Relaxed structures: CsPbCl2Br

In CsPbCl2Br, one Pb atom in 6 was replaced by Au or Tl. All runs used one cell of 30 atoms, in which the atoms and the lattice relaxed.

CsPbCl2Br (Cmmm), relaxed in r2SCAN (our DFT code):
{"group": "Cmmm", "cell": {"a": 11.067, "b": 11.068, "c": 6.023}, "sites": [["Br", "4f", 0.25, 0.25, 0.5], ["Cl", "4g", 0.1825, 0, 0], ["Cl", "4i", 0, 0.318, 0], ["Cs", "2c", 0, 0.5, 0.5], ["Cs", "2d", 0, 0, 0.5], ["Pb", "4e", 0.25, 0.25, 0]]}

CsPbCl2Br (Cmmm), relaxed in PBEsol (our DFT code):
{"group": "Cmmm", "cell": {"a": 10.927, "b": 10.931, "c": 5.955}, "sites": [["Br", "4f", 0.25, 0.25, 0.5], ["Cl", "4g", 0.1793, 0, 0], ["Cl", "4i", 0, 0.3215, 0], ["Cs", "2c", 0, 0.5, 0.5], ["Cs", "2d", 0, 0, 0.5], ["Pb", "4e", 0.25, 0.25, 0]]}

CsPbCl2Br (Cmmm), relaxed in BEEF-vdW (VASP):
{"group": "Cmmm", "cell": {"a": 11.301, "b": 11.304, "c": 6.148}, "sites": [["Br", "4f", 0.25, 0.25, 0.5], ["Cl", "4g", 0.1857, 0.5, 0], ["Cl", "4i", 0, 0.186, 0], ["Cs", "2c", 0, 0.5, 0.5], ["Cs", "2d", 0, 0, 0.5], ["Pb", "4e", 0.25, 0.25, 0]]}

CsPbCl2Br (Cmmm), relaxed in r2SCAN+rVV10 (our DFT code):
{"group": "Cmmm", "cell": {"a": 10.936, "b": 10.939, "c": 5.986}, "sites": [["Br", "4f", 0.25, 0.25, 0.5], ["Cl", "4g", 0.1782, 0, 0], ["Cl", "4i", 0, 0.3223, 0], ["Cs", "2c", 0, 0.5, 0.5], ["Cs", "2d", 0, 0, 0.5], ["Pb", "4e", 0.25, 0.25, 0]]}

CsPbCl2Br (started in Cmmm), relaxed in HSE06 (our DFT code):
{"group": "P4/mbm", "cell": {"a": 7.876, "c": 6.039}, "sites": [["Br", "2b", 0, 0, 0.5], ["Cl", "4g", 0.1851, 0.6851, 0], ["Cs", "2c", 0, 0.5, 0.5], ["Pb", "2a", 0, 0, 0]]}

CsPbCl2Br (started in Cmmm), relaxed in LDA (SIESTA):
{"group": "C2/m", "cell": {"a": 10.668, "b": 10.657, "c": 5.911, "beta": 90.02}, "sites": [["Br", "4f", 0.25, 0.25, 0.5], ["Cl", "4g", 0, 0.1664, 0], ["Cl", "4i", 0.1655, 0.5, 0], ["Cs", "2c", 0, 0, 0.5], ["Cs", "2d", 0, 0.5, 0.5], ["Pb", "4e", 0.25, 0.25, 0]]}

Au substituting for Pb in CsPbCl2Br (Cmmm), 1 in 6, relaxed in r2SCAN (our DFT code):
30
Lattice="7.6704 0.0194 6.0964 0.026 7.6804 6.0878 -7.6619 -7.6846 6.0602" pbc="T T T"
Au 0 0 0
Br -3.831 -3.842 3.03
Cs 3.835 0.01 3.048
Cs 0.013 3.84 3.044
Br 0.016 0 3.179
Cl -5.708 -6.335 6.082
Pb -3.896 -3.867 6.065
Cl 1.393 -2.498 6.115
Cl -2.633 -1.467 6.093
Pb -0.04 -0.035 6.076
Cl 2.407 1.396 6.091
Cl -1.264 2.539 6.088
Pb 3.848 3.85 6.092
Cl 1.58 5.583 6.063
Cs 3.949 0.05 9.014
Br -3.835 -3.864 9.121
Br 0.017 0.008 9.122
Cs 0.047 3.931 9.075
Br 3.869 3.879 9.124
Cs -0.012 -3.916 9.17
Cs -3.914 -0.035 9.231
Cl -1.359 2.513 12.129
Cl -1.546 -5.567 12.181
Cl 1.299 -2.524 12.156
Cl -2.372 -1.38 12.154
Pb 0.075 0.051 12.169
Cl 2.667 1.482 12.152
Pb 3.931 3.882 12.18
Cl 5.742 6.351 12.162
Br 0.019 0.015 15.066

Au substituting for Pb in CsPbCl2Br (Cmmm), 1 in 6, relaxed in PBEsol (our DFT code):
30
Lattice="7.564 0.0214 6.0215 0.0279 7.585 6.0131 -7.555 -7.5884 5.9821" pbc="T T T"
Au 0 0 0
Br -3.778 -3.794 2.991
Cs 3.782 0.011 3.011
Cs 0.014 3.793 3.007
Br 0.022 0.002 3.114
Cl -5.601 -6.258 5.997
Pb -3.854 -3.831 5.987
Cl 1.354 -2.491 6.039
Cl -2.613 -1.428 6.017
Pb -0.044 -0.038 5.998
Cl 2.404 1.347 6.017
Cl -1.199 2.542 6.01
Pb 3.796 3.803 6.017
Cl 1.547 5.523 5.987
Cs 3.906 0.061 8.907
Cs -0.011 -3.872 9.047
Br -3.783 -3.82 9.003
Br 0.018 0.009 9.008
Br 3.819 3.838 9.013
Cs 0.048 3.89 8.97
Cs -3.869 -0.043 9.11
Cl -1.51 -5.505 12.029
Cl 1.236 -2.524 12.007
Cl -2.367 -1.329 11.999
Pb 0.081 0.056 12.019
Cl 2.65 1.446 11.999
Cl -1.317 2.509 11.978
Pb 3.891 3.849 12.03
Cl 5.638 6.276 12.02
Br 0.015 0.016 14.903

Au substituting for Pb in CsPbCl2Br (Cmmm), 1 in 6, relaxed in BEEF-vdW (VASP):
30
Lattice="7.8393 -0.0058 6.2369 0.0014 7.8531 6.2276 -7.8247 -7.8523 6.2248" pbc="T T T"
Au 0 0 0
Br -3.912 -3.926 3.112
Cs 3.92 -0.003 3.118
Cs 0.001 3.927 3.114
Br -0.004 -0.019 3.295
Pb -3.973 -3.913 6.224
Pb -0.018 -0.027 6.229
Cl 2.461 1.427 6.247
Cl -1.325 2.57 6.243
Pb 3.92 3.924 6.232
Cl 1.598 5.634 6.207
Cl -5.836 -6.514 6.262
Cl 1.488 -2.521 6.277
Cl -2.66 -1.508 6.271
Cs 4.019 0.019 9.225
Br -3.932 -3.966 9.349
Br 0.008 -0.003 9.345
Cs 0.036 3.999 9.303
Br 3.948 3.961 9.341
Cs -0.02 -4.004 9.386
Cs -4.003 -0.024 9.464
Cl 1.341 -2.575 12.447
Cl -2.445 -1.433 12.443
Cl 2.676 1.503 12.418
Cl -1.472 2.516 12.412
Cl 5.852 6.509 12.428
Cl -1.582 -5.639 12.482
Pb 0.034 0.022 12.461
Pb 3.989 3.908 12.465
Br 0.02 0.014 15.394

Au substituting for Pb in CsPbCl2Br (Cmmm), 1 in 6, relaxed in r2SCAN+rVV10 (our DFT code):
30
Lattice="7.5758 0.0182 6.0407 0.0246 7.5959 6.0323 -7.5685 -7.6009 6.0074" pbc="T T T"
Au 0 0 0
Br -3.784 -3.8 3.004
Cs 3.788 0.009 3.02
Cs 0.012 3.798 3.016
Br 0.012 0.004 3.121
Cl -5.587 -6.282 6.041
Pb -3.858 -3.852 6.012
Cl -2.627 -1.43 6.038
Pb -0.061 -0.036 6.015
Cl 2.403 1.346 6.027
Cl -1.211 2.552 6.035
Pb 3.8 3.807 6.036
Cl 1.53 5.502 6.007
Cl 1.342 -2.493 6.066
Cs 3.885 0.039 8.937
Br -3.786 -3.816 9.038
Br 0.016 0.007 9.04
Br 3.818 3.83 9.043
Cs 0.052 3.889 8.999
Cs -0.02 -3.876 9.082
Cs -3.853 -0.026 9.143
Cl 1.243 -2.539 12.045
Cl 2.659 1.443 12.042
Cl -1.31 2.506 12.015
Cl 5.619 6.295 12.04
Cl -1.498 -5.488 12.073
Cl -2.371 -1.333 12.054
Pb 0.093 0.05 12.066
Pb 3.89 3.865 12.068
Br 0.02 0.009 14.959

Au substituting for Pb in CsPbCl2Br (Cmmm), 1 in 6, relaxed in HSE06 (our DFT code):
30
Lattice="7.7302 0.0107 6.1263 0.0164 7.7379 6.119 -7.712 -7.7304 6.0888" pbc="T T T"
Au 0 0 0
Br -3.856 -3.865 3.044
Cs 3.865 0.005 3.063
Cs 0.008 3.869 3.06
Br 0.021 -0.004 3.222
Cl -5.77 -6.388 6.097
Pb -3.915 -3.866 6.094
Cl 1.445 -2.489 6.146
Cl -2.629 -1.491 6.124
Pb -0.017 -0.027 6.114
Cl 2.42 1.416 6.13
Cl -1.304 2.528 6.116
Pb 3.873 3.874 6.123
Cl 1.584 5.597 6.088
Cs 3.996 0.057 9.056
Cs 0.036 3.964 9.12
Br -3.862 -3.895 9.167
Cs -0.001 -3.946 9.215
Br 0.017 0.009 9.167
Br 3.896 3.913 9.167
Cs -3.962 -0.039 9.278
Cl -1.549 -5.579 12.246
Cl 1.339 -2.51 12.218
Cl -2.386 -1.398 12.204
Pb 0.052 0.046 12.22
Cl 2.664 1.509 12.211
Cl -1.411 2.507 12.188
Pb 3.95 3.885 12.24
Cl 5.805 6.406 12.237
Br 0.014 0.023 15.112

Au substituting for Pb in CsPbCl2Br (Cmmm), 1 in 6, relaxed in LDA (SIESTA):
30
Lattice="7.3797 0.0274 5.9311 0.0302 7.4397 5.9271 -7.3787 -7.444 5.8941" pbc="T T T"
Au 0 0 0
Br -3.689 -3.722 2.947
Br 0.005 0.027 2.996
Cs 3.69 0.014 2.966
Cs 0.015 3.72 2.964
Cl -5.283 -6.234 5.933
Pb -3.783 -3.797 5.9
Cl -2.607 -1.327 5.927
Pb -0.076 -0.009 5.89
Cl 2.442 1.228 5.907
Pb 3.705 3.734 5.929
Cl 1.404 5.324 5.903
Cl 1.241 -2.481 5.963
Cl -1.046 2.625 5.953
Cs 3.764 0.036 8.796
Cs -0.03 -3.805 8.867
Br -3.693 -3.721 8.868
Br 0.016 0.012 8.876
Br 3.724 3.744 8.885
Cs 0.062 3.828 8.885
Cs -3.732 -0.013 8.957
Cl -1.373 -5.301 11.85
Cl 1.077 -2.602 11.799
Cl -2.411 -1.204 11.845
Cl 2.638 1.35 11.825
Cl -1.21 2.504 11.789
Cl 5.315 6.257 11.819
Pb 0.107 0.032 11.863
Pb 3.815 3.82 11.852
Br 0.026 -0.004 14.756

Tl substituting for Pb in CsPbCl2Br (Cmmm), 1 in 6, relaxed in r2SCAN (our DFT code):
30
Lattice="7.815 0.0207 6.0011 0.022 7.812 5.9994 -7.8295 -7.8289 5.9927" pbc="T T T"
Tl 0 0 0
Br -3.915 -3.914 2.996
Br 0 -0.003 3.006
Cs 3.908 0.01 3.001
Cs 0.011 3.906 3
Cl -5.383 -6.309 6.012
Pb -3.91 -3.912 5.996
Cl 1.408 -2.482 6.02
Cl -2.498 -1.399 5.983
Pb -0.023 -0.005 5.985
Cl 2.435 1.484 5.976
Cl -1.397 2.505 5.998
Pb 3.919 3.916 6
Cl 1.603 5.496 5.979
Cs 3.932 0.022 8.935
Br -3.889 -3.899 9.001
Cs -0.001 -3.941 9.03
Br 0.004 0.002 8.997
Cs 0.008 3.944 8.964
Br 3.896 3.903 8.992
Cs -3.924 -0.019 9.058
Cl -1.596 -5.492 12.014
Cl 1.404 -2.501 11.995
Cl -2.427 -1.481 12.017
Pb 0.031 0.009 12.008
Cl 2.505 1.403 12.01
Cl -1.4 2.486 11.973
Pb 3.918 3.916 11.997
Cl 5.391 6.313 11.981
Br 0.007 0.006 14.987

Tl substituting for Pb in CsPbCl2Br (Cmmm), 1 in 6, relaxed in PBEsol (our DFT code):
30
Lattice="7.7174 0.0191 5.9367 0.0207 7.7146 5.9346 -7.7284 -7.7288 5.9259" pbc="T T T"
Tl 0 0 0
Br -3.864 -3.864 2.963
Br 0.002 -0.002 2.974
Cs 3.859 0.01 2.968
Cs 0.01 3.857 2.967
Cl -5.286 -6.256 5.944
Pb -3.859 -3.861 5.929
Cl -2.491 -1.356 5.914
Pb -0.022 -0.002 5.922
Cl 2.435 1.435 5.91
Cl -1.345 2.509 5.934
Pb 3.869 3.867 5.936
Cl 1.566 5.411 5.913
Cl 1.365 -2.478 5.954
Cs 3.889 0.025 8.835
Cs 0.002 -3.899 8.922
Br -3.838 -3.846 8.901
Br 0.005 0.002 8.899
Cs 0.007 3.904 8.875
Br 3.848 3.851 8.896
Cs -3.88 -0.02 8.962
Cl -1.355 2.483 11.843
Cl -1.556 -5.406 11.884
Cl 1.355 -2.504 11.863
Cl -2.425 -1.431 11.887
Pb 0.032 0.007 11.876
Cl 2.5 1.361 11.884
Pb 3.869 3.866 11.868
Cl 5.296 6.261 11.853
Br 0.008 0.006 14.823

Tl substituting for Pb in CsPbCl2Br (Cmmm), 1 in 6, relaxed in BEEF-vdW (VASP):
30
Lattice="7.9914 0.0185 6.134 0.0185 7.9865 6.134 -8.0059 -8.0008 6.1285" pbc="T T T"
Tl 0 0 0
Br -4.003 -4 3.064
Br -0.001 -0.006 3.095
Cs 3.996 0.009 3.067
Cs 0.009 3.993 3.067
Cl -5.486 -6.423 6.147
Pb -3.995 -3.998 6.132
Cl -2.513 -1.454 6.121
Pb -0.021 -0.003 6.124
Cl 2.474 1.538 6.111
Cl -1.466 2.529 6.134
Pb 4.005 4.002 6.134
Cl 1.641 5.587 6.112
Cl 1.467 -2.509 6.155
Cs 4.01 0.014 9.142
Br -3.974 -3.982 9.204
Cs 0.001 -4.021 9.227
Br 0.002 0.002 9.198
Cs 0.003 4.025 9.17
Br 3.978 3.986 9.193
Cs -4.006 -0.009 9.255
Cl -1.463 2.513 12.241
Cl 5.49 6.427 12.249
Cl -1.637 -5.583 12.285
Cl 1.47 -2.525 12.263
Cl -2.47 -1.534 12.285
Pb 0.025 0.007 12.273
Cl 2.517 1.458 12.276
Pb 3.999 4.002 12.264
Br 0.005 0.01 15.301

Tl substituting for Pb in CsPbCl2Br (Cmmm), 1 in 6, relaxed in r2SCAN+rVV10 (our DFT code):
30
Lattice="7.7192 0.0171 5.9621 0.0176 7.7194 5.9615 -7.7325 -7.7335 5.9569" pbc="T T T"
Tl 0 0 0
Br -3.866 -3.867 2.978
Br -0.002 -0.001 2.983
Cs 3.86 0.009 2.981
Cs 0.009 3.86 2.981
Pb -0.024 -0.005 5.947
Cl 2.442 1.425 5.937
Cl 1.544 5.401 5.942
Cl -5.29 -6.273 5.978
Pb -3.864 -3.864 5.96
Cl 1.358 -2.487 5.983
Cl -2.507 -1.351 5.951
Cl -1.342 2.514 5.962
Pb 3.868 3.868 5.962
Br -3.845 -3.852 8.945
Br 0.002 0.001 8.94
Cs 3.879 0.016 8.879
Cs 0.013 3.902 8.909
Br 3.85 3.855 8.935
Cs -0.009 -3.899 8.972
Cs -3.875 -0.013 9.001
Cl -1.54 -5.398 11.939
Cl 1.346 -2.511 11.919
Cl -2.437 -1.422 11.943
Pb 0.028 0.008 11.933
Cl 2.511 1.354 11.929
Cl -1.354 2.49 11.897
Pb 3.868 3.867 11.921
Cl 5.294 6.276 11.902
Br 0.006 0.004 14.898

Tl substituting for Pb in CsPbCl2Br (Cmmm), 1 in 6, relaxed in HSE06 (our DFT code):
30
Lattice="7.8757 0.0148 6.0034 0.0163 7.8722 6.0015 -7.8838 -7.8831 5.9945" pbc="T T T"
Tl 0 0 0
Br -3.942 -3.942 2.997
Br 0.005 -0.008 2.997
Cs 3.938 0.007 3.002
Cs 0.008 3.936 3.001
Cl -5.432 -6.33 6.011
Pb -3.938 -3.946 5.997
Cl 1.447 -2.471 6.021
Cl -2.478 -1.435 5.996
Pb -0.019 -0.005 5.982
Cl 2.442 1.504 5.986
Cl -1.448 2.486 5.993
Pb 3.946 3.944 6.002
Cl 1.596 5.509 5.977
Cs 3.966 0.024 8.944
Cs 0.004 -3.961 9.039
Br -3.91 -3.928 9.001
Br 0.004 0.002 9
Br 3.918 3.932 8.998
Cs 0.004 3.964 8.961
Cs -3.958 -0.02 9.055
Cl -1.588 -5.505 12.022
Cl 1.457 -2.482 12.006
Cl -2.433 -1.501 12.013
Pb 0.028 0.009 12.018
Cl 2.487 1.439 12.003
Cl -1.439 2.474 11.978
Pb 3.946 3.95 12.002
Cl 5.441 6.334 11.988
Br 0.003 0.012 15.002

Tl substituting for Pb in CsPbCl2Br (Cmmm), 1 in 6, relaxed in LDA (SIESTA):
30
Lattice="7.5186 0.0027 5.8956 0.002 7.5244 5.8965 -7.5149 -7.5193 5.8869" pbc="T T T"
Tl 0 0 0
Br -3.757 -3.76 2.943
Br 0 0.013 2.95
Cs 3.759 0.001 2.948
Cs 0.001 3.762 2.948
Cl -5.038 -6.221 5.902
Pb -3.764 -3.759 5.891
Cl 1.251 -2.496 5.926
Cl -2.518 -1.237 5.882
Pb -0.013 0.01 5.882
Cl 2.5 1.265 5.88
Cl -1.204 2.568 5.903
Pb 3.76 3.764 5.896
Cl 1.388 5.162 5.885
Cs -0.008 -3.804 8.846
Br -3.746 -3.741 8.842
Br 0.003 0.004 8.839
Cs 3.777 0 8.799
Br 3.752 3.749 8.837
Cs 0.014 3.812 8.833
Cs -3.771 0.008 8.88
Cl -1.383 -5.154 11.794
Cl 1.21 -2.56 11.776
Cl -2.494 -1.258 11.799
Pb 0.018 -0.002 11.797
Cl 2.524 1.245 11.797
Cl -1.245 2.504 11.753
Pb 3.769 3.767 11.788
Cl 5.044 6.229 11.777
Br 0.006 -0.006 14.729
